Relaxed crystal structures

Li2CaGd3Ru2O12 (P1), relaxed in r2SCAN:
{"group": "P1", "cell": {"a": 5.337, "b": 5.697, "c": 9.168, "alpha": 90.42, "beta": 124.78, "gamma": 89.08}, "sites": [["Li", "1a", 0, 0, 0], ["Li", "1a", -0.005, 0.4866, 0.5025], ["Ru", "1a", 0.5039, -0.0001, 0.5055], ["Ru", "1a", 0.4912, 0.4945, -0.0011], ["Ca", "1a", 0.2233, 0.068, 0.7492], ["Gd", "1a", 0.7624, 0.5733, 0.7519], ["Gd", "1a", 0.7781, 0.9195, 0.2587], ["Gd", "1a", 0.2305, 0.4222, 0.2516], ["O", "1a", 0.145, 0.1843, 0.4448], ["O", "1a", 0.8423, 0.68, 0.0523], ["O", "1a", 0.8446, 0.8104, 0.5514], ["O", "1a", 0.1458, 0.319, 0.9547], ["O", "1a", 0.2673, 0.7079, 0.4481], ["O", "1a", 0.7341, 0.2124, 0.0635], ["O", "1a", 0.7198, 0.293, 0.5533], ["O", "1a", 0.262, 0.7778, 0.9474], ["O", "1a", 0.3637, 0.0291, 0.2567], ["O", "1a", 0.6371, 0.5309, 0.2451], ["O", "1a", 0.6421, 0.9672, 0.7469], ["O", "1a", 0.3591, 0.4614, 0.7605]]}

Rb3NaRu2O8 (P-3m1), relaxed in r2SCANh:
{"group": "P-3m1", "cell": {"a": 6.051, "c": 7.9}, "sites": [["Rb", "1a", 0, 0, 0], ["Rb", "2d", "1/3", "2/3", 0.3459], ["Na", "1b", 0, 0, 0.5], ["Ru", "2d", "1/3", "2/3", 0.7813], ["O", "2d", "1/3", "2/3", 0.0009], ["O", "6i", 0.1778, 0.8222, 0.6934]]}
